Computed properties of AgSbH4F2 (I4/mmm)

AgSbH4F2 was derived from CuSbF6 (Fm-3m; itself a constructed crystal) by replacing Cu by Ag, then replacing 66.7% of the F by H in an ordered pattern.

Structure relaxed by r2SCAN in the program VASP. Relaxed separately: the machine-learned potential SevenNet-0.

Computing times, on virtual CPUs of a shared Intel Xeon server
Method | k-points | One run
r2SCAN (VASP) | 8×8×8 | not given
r2SCAN (GPAW) | 8×8×8 | 3.8 min on 8 CPUs
rSCAN (GPAW) | 8×8×8 | 9.9 min on 4 CPUs
HLE17 (VASP) | 8×8×8 | not given
HSE06 (VASP) | 8×8×8 | not given
HSEsol (VASP) | 5×5×5 | not given
SevenNet-0 | n/a | under 1 s on 1 CPU
One run is the wall time to compute the 8-atom cell from scratch, at fixed geometry with those k-points, plus any analysis of its bands, orbitals and charges, which differs between methods. HSE06 (VASP) takes its exact exchange from every second k-point along each axis.

The cell's proportions changed by 22% as it relaxed. The density of states is a broadened average over interpolated bands, and can be 20% or more from the value at the Fermi level itself.

The crystal is tetragonal (I4/mmm). Its primitive cell in POSCAR format:
AgSbH4F2
1.0
0 3.6461 3.6461
4.4359 0 3.6461
4.4359 3.6461 0
F H Ag Sb
2 4 1 1
Direct
0.7254 0.2746 0.2746
0.2746 0.7254 0.7254
0.2504 0.7496 0.2504
0.7496 0.2504 0.7496
0.2504 0.2504 0.7496
0.7496 0.7496 0.2504
0 0 0
0.5 0.5 0.5

Property | r2SCAN | SevenNet-0
Formation energy (eV/atom) | −0.462 | −0.463
Volume per atom (Å³) | 14.74 | 15.15
Bulk modulus (GPa) | n/a | 21
Density of states within 0.4 eV of E_F (states/eV per atom) | 0.08 | n/a

It has no band gap in r2SCAN. It has none in HSE06 either.

At 0 K, SevenNet-0 finds it unstable, with imaginary vibration at the zone centre (down to 98i cm⁻¹).